Relaxed structures: Pnnm CuSe2(010) on I-42m Cu2ZnGeSe4(103)

6 cells of CuSe2(010) on 2 of Cu2ZnGeSe4(103), with [20-1] along [3-1-1]; the film is strained by +4.5% and −4.9% in the plane and +0.7% along its normal. The learned potential PET-MAD placed the film on the substrate, for up to three pairs of terminations. DFT then relaxed up to 6 Å on each side of the interface, with the rest of the substrate held and the rest of the film rigid, and the same atoms of each slab alone.

The strained slab of Pnnm CuSe2(010) alone (24 Cu and 48 Se atoms), relaxed in r2SCAN+rVV10:
72
Lattice="2.7807 10.0298 0 -11.123 0 0 0 0 24" pbc="T T F"
Se -8.468 0.379 6.553
Se -4.76 0.379 6.553
Se -1.053 0.38 6.553
Se -8.932 5.394 6.554
Se -5.224 5.394 6.553
Se -1.516 5.394 6.552
Cu -10.429 1.764 7.466
Cu -6.722 1.764 7.466
Cu -3.015 1.765 7.466
Cu -7.186 6.779 7.466
Cu -3.478 6.779 7.465
Cu 0.229 6.779 7.465
Se -8.688 3.411 7.82
Se -4.98 3.411 7.818
Se -1.273 3.412 7.818
Se -5.444 8.426 7.817
Se -1.736 8.426 7.818
Se 1.971 8.426 7.817
Se -10.284 0.836 9.764
Se -6.576 0.836 9.764
Se -2.869 0.836 9.764
Se -7.04 5.851 9.764
Se -3.332 5.851 9.764
Se 0.375 5.851 9.764
Cu -8.765 4.286 10.427
Cu -5.057 4.286 10.429
Cu -1.349 4.286 10.428
Cu -5.521 9.301 10.43
Cu -1.813 9.301 10.429
Cu 1.895 9.301 10.428
Se -6.797 2.735 11.113
Se -3.09 2.736 11.113
Se 0.618 2.736 11.113
Se -7.261 7.751 11.113
Se -3.553 7.751 11.113
Se 0.154 7.751 11.113
Se -8.428 0.228 12.859
Se -4.72 0.228 12.859
Se -1.012 0.228 12.859
Se -8.891 5.243 12.859
Se -5.183 5.243 12.859
Se -1.476 5.243 12.859
Cu -10.399 1.783 13.59
Cu -6.691 1.783 13.59
Cu -2.984 1.783 13.59
Cu -7.155 6.798 13.59
Cu -3.447 6.798 13.59
Cu 0.26 6.798 13.59
Se -8.662 3.358 14.229
Se -4.954 3.358 14.229
Se -1.246 3.358 14.229
Se -5.417 8.373 14.229
Se -1.71 8.373 14.229
Se 1.998 8.373 14.229
Se -10.318 0.938 16.143
Se -6.611 0.938 16.143
Se -2.903 0.938 16.143
Se -7.074 5.952 16.143
Se -3.366 5.952 16.143
Se 0.341 5.952 16.143
Cu -8.792 4.273 16.508
Cu -5.085 4.273 16.508
Cu -1.377 4.273 16.508
Cu -5.548 9.287 16.508
Cu -1.84 9.287 16.508
Cu 1.867 9.287 16.508
Se -6.824 2.891 17.439
Se -3.116 2.891 17.439
Se 0.591 2.891 17.439
Se -7.287 7.906 17.439
Se -3.58 7.906 17.439
Se 0.128 7.906 17.439

The interface (56 Cu, 16 Ge, 112 Se and 16 Zn atoms), relaxed in r2SCAN+rVV10:
200
Lattice="2.7807 10.0298 0 -11.123 0 0 0 0 50.4" pbc="T T F"
Se -9.426 5.04 6.869
Se -3.864 5.04 6.869
Se -9.524 1.131 7.249
Se -3.963 1.131 7.249
Cu -5.445 6.474 7.517
Cu 0.117 6.474 7.517
Zn -5.06 3.104 7.849
Zn 0.501 3.104 7.849
Se -7.111 7.571 8.513
Se -1.55 7.571 8.513
Cu -8.041 9.873 8.577
Cu -2.479 9.873 8.577
Ge -8.261 5.474 8.903
Ge -2.7 5.474 8.903
Se -7.013 3.45 9.303
Se -1.451 3.45 9.303
Cu -8.672 1.578 9.416
Cu -3.11 1.578 9.416
Se -4.237 9.819 10.068
Se 1.324 9.819 10.068
Zn -5.531 7.756 10.42
Zn 0.03 7.756 10.42
Se -4.148 5.755 10.828
Se 1.413 5.755 10.828
Cu -5.578 3.857 11.163
Cu -0.017 3.857 11.163
Se -9.753 1.951 11.534
Se -4.191 1.951 11.534
Ge -5.561 0.022 11.966
Ge 0 0.022 11.966
Se -6.979 8.118 12.407
Se -1.417 8.118 12.407
Cu -8.342 6.193 12.738
Cu -2.781 6.193 12.738
Se -6.925 4.312 13.1
Se -1.363 4.312 13.1
Zn -8.342 2.335 13.51
Zn -2.781 2.335 13.51
Se -6.925 0.357 13.921
Se -1.363 0.357 13.921
Cu -5.561 8.506 14.282
Cu 0 8.506 14.282
Se -4.198 6.581 14.614
Se 1.363 6.581 14.614
Ge -5.561 4.648 15.054
Ge 0 4.648 15.054
Se -9.759 2.714 15.494
Se -4.198 2.714 15.494
Cu -5.561 0.789 15.826
Cu 0 0.789 15.826
Se -6.925 8.938 16.187
Se -1.363 8.938 16.187
Zn -8.342 6.96 16.598
Zn -2.781 6.96 16.598
Se -6.925 4.983 17.008
Se -1.363 4.983 17.008
Cu -8.342 3.102 17.37
Cu -2.781 3.102 17.37
Se -6.979 1.177 17.701
Se -1.417 1.177 17.701
Ge -5.561 9.273 18.141
Ge 0 9.273 18.141
Se -4.198 7.34 18.582
Se 1.364 7.34 18.582
Cu -5.561 5.415 18.913
Cu 0 5.415 18.913
Se -9.706 3.534 19.275
Se -4.144 3.534 19.275
Zn -5.561 1.556 19.685
Zn 0 1.556 19.685
Se -6.925 9.608 20.096
Se -1.363 9.608 20.096
Cu -8.342 7.728 20.457
Cu -2.781 7.728 20.457
Se -6.979 5.802 20.789
Se -1.417 5.802 20.789
Ge -8.342 3.869 21.229
Ge -2.781 3.869 21.229
Se -6.979 1.936 21.669
Se -1.417 1.936 21.669
Cu -8.342 0.011 22.001
Cu -2.781 0.011 22.001
Se -4.144 8.16 22.362
Se 1.417 8.16 22.362
Zn -5.561 6.182 22.773
Zn 0 6.182 22.773
Se -9.706 4.204 23.183
Se -4.144 4.204 23.183
Cu -5.561 2.324 23.544
Cu 0 2.324 23.544
Se -9.759 0.399 23.876
Se -4.198 0.399 23.876
Ge -8.342 8.495 24.316
Ge -2.781 8.495 24.316
Se -6.979 6.562 24.757
Se -1.417 6.562 24.757
Cu -8.342 4.637 25.088
Cu -2.781 4.637 25.088
Se -6.953 2.735 25.435
Se -1.358 2.756 25.433
Zn -8.354 0.758 25.879
Zn -2.763 0.771 25.865
Se -4.19 8.794 26.259
Se 1.457 8.832 26.308
Cu 0.041 6.947 26.604
Cu -5.675 6.955 26.75
Se -4.257 5.024 26.891
Se -9.724 5.023 26.958
Ge -5.612 3.115 27.409
Ge 0.038 3.079 27.384
Se -9.797 1.08 27.838
Se -4.286 1.127 27.76
Cu -2.903 9.265 28.215
Se -1.455 7.356 28.404
Cu -8.46 9.25 28.385
Se -6.929 7.4 28.734
Zn -2.702 5.253 28.794
Zn -8.317 5.336 29.021
Cu -2.48 1.363 29.182
Cu -7.982 1.382 29.255
Se -1.265 3.349 29.322
Se -6.826 3.417 29.419
Se 1.227 9.575 30.244
Se -4.036 9.679 30.246
Ge -0.054 7.556 30.33
Ge -5.145 7.575 30.423
Se 1.083 5.553 30.747
Se -4.03 5.555 30.767
Se -1.588 7.967 32.32
Se -4.997 2.909 32.574
Se -8.76 3.083 32.598
Se -1.32 3.041 32.672
Se -5.64 8.061 32.838
Se 1.948 8.068 32.913
Cu -3.301 4.488 33.365
Cu 0.486 4.542 33.44
Cu -6.954 4.312 33.577
Cu -0.138 9.449 33.559
Cu -4.003 9.684 33.684
Se -1.467 6.055 33.76
Cu -7.605 9.634 33.762
Se -4.851 1.032 33.983
Se -1.231 1.12 33.987
Se -5.293 5.984 34.027
Se -8.652 1.212 34.058
Se -8.908 6.133 34.228
Se -3.191 3.579 35.807
Se -3.614 8.514 35.812
Se -6.866 3.498 35.911
Se 0.503 3.573 35.85
Se 0.038 8.576 35.871
Se -7.319 8.568 35.95
Cu -4.883 1.965 36.518
Cu -1.202 1.989 36.546
Cu -5.357 6.941 36.504
Cu -8.647 1.997 36.556
Cu -9.067 6.989 36.6
Cu -1.635 6.989 36.579
Se -6.601 0.37 37.202
Se -2.95 0.44 37.238
Se -3.376 5.426 37.211
Se 0.283 5.432 37.245
Se -10.349 0.442 37.291
Se -7.063 5.384 37.281
Se -8.724 2.918 38.979
Se -5.016 2.918 38.979
Se -1.309 2.918 38.979
Se -5.48 7.933 38.979
Se -1.772 7.933 38.979
Se 1.936 7.933 38.979
Cu -6.988 4.473 39.71
Cu -3.28 4.473 39.71
Cu 0.428 4.473 39.71
Cu -7.451 9.488 39.71
Cu -3.744 9.488 39.71
Cu -0.036 9.488 39.71
Se -8.495 1.033 40.349
Se -4.787 1.033 40.349
Se -1.079 1.033 40.349
Se -8.958 6.048 40.349
Se -5.25 6.048 40.349
Se -1.543 6.048 40.349
Se -6.907 3.628 42.263
Se -3.199 3.628 42.263
Se 0.508 3.628 42.263
Se -7.37 8.643 42.263
Se -3.663 8.643 42.263
Se 0.045 8.643 42.263
Cu -8.625 1.948 42.628
Cu -4.918 1.948 42.628
Cu -1.21 1.948 42.628
Cu -9.089 6.963 42.628
Cu -5.381 6.963 42.628
Cu -1.673 6.963 42.628
Se -10.364 0.567 43.558
Se -6.657 0.567 43.558
Se -2.949 0.567 43.558
Se -7.12 5.582 43.558
Se -3.412 5.582 43.558
Se 0.295 5.582 43.558
